Relaxed surfaces of WMo3 (Fm-3m)

Miller indices refer to the conventional cell with roughly a = 6.3 Å. A slab's termination, or an adsorbate's site, needn't be the most stable one. Unless it was free, the lattice is the bulk crystal's, which may come from another functional.

A (110) slab (12 Mo and 4 W atoms), relaxed in RPBE:
16
Lattice="4.4979 0 0 0 6.361 0 0 0 21.4869" pbc="T T F"
Mo 2.249 1.577 7.445
Mo 0 3.18 7.449
Mo 2.249 4.784 7.445
W 0 0 7.473
Mo 2.249 0 9.613
Mo 0 1.587 9.616
W 2.249 3.18 9.601
Mo 0 4.774 9.616
W 0 0 11.886
Mo 2.249 1.594 11.871
Mo 0 3.18 11.874
Mo 2.249 4.767 11.871
Mo 2.249 0 14.038
Mo 0 1.604 14.042
W 2.249 3.18 14.014
Mo 0 4.757 14.042

A (110) slab with N added as an adsorbate (24 Mo, 1 N and 8 W atoms), relaxed in RPBE with the first 16 atoms held:
33
Lattice="4.4979 6.361 0 -4.4979 6.361 0 0 0 21.4869" pbc="T T F"
W 0 0 6.223
Mo 0 3.18 6.199
Mo -2.249 4.784 6.195
Mo 2.249 4.784 6.195
W 0 6.361 6.223
Mo -2.249 7.938 6.195
Mo 2.249 7.938 6.195
Mo 0 9.541 6.199
Mo 0 1.587 8.366
W -2.249 3.18 8.351
W 2.249 3.18 8.351
Mo 0 4.774 8.366
Mo -2.249 6.361 8.363
Mo 2.249 6.361 8.363
Mo 0 7.948 8.366
Mo 0 11.135 8.366
Mo 0.011 3.176 10.639
Mo -2.25 4.765 10.62
Mo 2.25 4.77 10.619
W 0.008 6.365 10.645
W 4.494 6.366 10.648
Mo -2.241 7.937 10.595
Mo 2.256 7.969 10.594
Mo -0.005 9.534 10.641
Mo -0.006 1.6 12.781
W -2.242 3.174 12.771
W 2.247 3.224 12.837
Mo -0.062 4.772 12.844
Mo -2.237 6.372 12.792
Mo 0.003 7.969 12.781
Mo 0.109 11.126 12.801
Mo 2.247 6.346 12.854
N 1.771 4.764 13.948

A (110) slab with N added as an adsorbate (24 Mo, 1 N and 8 W atoms), relaxed in RPBE with the first 16 atoms held:
33
Lattice="4.4979 6.361 0 -4.4979 6.361 0 0 0 21.4869" pbc="T T F"
W 0 0 6.223
Mo 0 3.18 6.199
Mo -2.249 4.784 6.195
Mo 2.249 4.784 6.195
W 0 6.361 6.223
Mo -2.249 7.938 6.195
Mo 2.249 7.938 6.195
Mo 0 9.541 6.199
Mo 0 1.587 8.366
W -2.249 3.18 8.351
W 2.249 3.18 8.351
Mo 0 4.774 8.366
Mo -2.249 6.361 8.363
Mo 2.249 6.361 8.363
Mo 0 7.948 8.366
Mo 0 11.135 8.366
Mo 0.011 3.164 10.594
Mo -2.239 4.764 10.635
Mo 2.243 4.761 10.634
W -4.494 6.361 10.634
W -0.003 6.361 10.637
Mo -2.239 7.957 10.635
Mo 2.243 7.96 10.634
Mo 0.011 9.558 10.594
Mo 0.014 1.622 12.802
W -2.247 3.177 12.752
W 2.251 3.182 12.752
Mo 2.372 6.361 12.776
Mo 0.014 11.098 12.802
Mo -0.009 4.81 12.866
Mo -2.319 6.36 12.858
Mo -0.009 7.91 12.866
N -0.559 6.36 13.958

A (110) slab with N added as an adsorbate (24 Mo, 1 N and 8 W atoms), relaxed in RPBE with the first 16 atoms held:
33
Lattice="4.4979 6.361 0 -4.4979 6.361 0 0 0 21.4869" pbc="T T F"
W 0 0 6.223
Mo 0 3.18 6.199
Mo -2.249 4.784 6.195
Mo 2.249 4.784 6.195
W 0 6.361 6.223
Mo -2.249 7.938 6.195
Mo 2.249 7.938 6.195
Mo 0 9.541 6.199
Mo 0 1.587 8.366
W -2.249 3.18 8.351
W 2.249 3.18 8.351
Mo 0 4.774 8.366
Mo -2.249 6.361 8.363
Mo 2.249 6.361 8.363
Mo 0 7.948 8.366
Mo 0 11.135 8.366
Mo 0.001 3.18 10.627
Mo -2.242 4.775 10.635
Mo 2.247 4.775 10.632
W -4.486 6.35 10.612
W 0.012 6.372 10.612
Mo -2.251 7.947 10.632
Mo 2.256 7.947 10.635
Mo -0.005 9.541 10.617
W -2.137 9.541 12.747
Mo 2.237 6.345 12.772
Mo -2.261 6.377 12.772
Mo 0.011 7.927 12.806
W 2.16 9.541 12.815
Mo 0.011 11.156 12.806
Mo 0.015 1.649 12.871
Mo 0.015 4.712 12.871
N -0.673 3.18 13.955

A (110) slab with C added as an adsorbate (1 C, 24 Mo and 8 W atoms), relaxed in r2SCAN with the first 16 atoms held:
33
Lattice="4.4623 6.3106 0 -4.4623 6.3106 0 0 0 21.4334" pbc="T T F"
W 0 0 6.222
Mo 0 3.155 6.194
Mo -2.231 4.745 6.191
Mo 2.231 4.745 6.191
W 0 6.311 6.222
Mo -2.231 7.876 6.191
Mo 2.231 7.876 6.191
Mo 0 9.466 6.194
Mo 0 1.574 8.348
W -2.231 3.155 8.333
W 2.231 3.155 8.333
Mo 0 4.736 8.348
Mo -2.231 6.311 8.346
Mo 2.231 6.311 8.346
Mo 0 7.885 8.348
Mo 0 11.047 8.348
Mo 2.231 4.728 10.548
Mo -2.231 7.841 10.543
Mo 2.231 7.943 10.545
Mo 0.009 3.154 10.603
Mo -2.231 4.733 10.611
W 0.016 6.31 10.612
W 4.446 6.31 10.612
Mo -0.009 9.465 10.603
Mo -0.007 1.594 12.736
W -2.231 3.199 12.715
Mo -2.231 6.286 12.725
Mo 0.007 7.905 12.736
W -2.231 9.407 12.728
Mo 0.063 4.735 12.824
Mo 2.231 6.408 12.756
Mo -0.063 11.045 12.824
C 2.231 4.748 13.824

A (110) slab with C added as an adsorbate (1 C, 24 Mo and 8 W atoms), relaxed in r2SCAN with the first 16 atoms held:
33
Lattice="4.4623 6.3106 0 -4.4623 6.3106 0 0 0 21.4334" pbc="T T F"
W 0 0 6.222
Mo 0 3.155 6.194
Mo -2.231 4.745 6.191
Mo 2.231 4.745 6.191
W 0 6.311 6.222
Mo -2.231 7.876 6.191
Mo 2.231 7.876 6.191
Mo 0 9.466 6.194
Mo 0 1.574 8.348
W -2.231 3.155 8.333
W 2.231 3.155 8.333
Mo 0 4.736 8.348
Mo -2.231 6.311 8.346
Mo 2.231 6.311 8.346
Mo 0 7.885 8.348
Mo 0 11.047 8.348
Mo 0 3.155 10.534
W 0 6.381 10.548
W 0 12.551 10.548
Mo -2.208 4.725 10.602
Mo 2.208 4.726 10.602
Mo -2.254 7.896 10.602
Mo 2.254 7.896 10.602
Mo 0 9.466 10.622
Mo -2.231 6.311 12.737
Mo 2.231 6.31 12.737
Mo 0 7.961 12.745
Mo 0 10.971 12.745
Mo 0 1.363 12.755
W -2.06 3.155 12.811
W 2.061 3.155 12.81
Mo 0 4.948 12.755
C -0.001 3.155 13.661
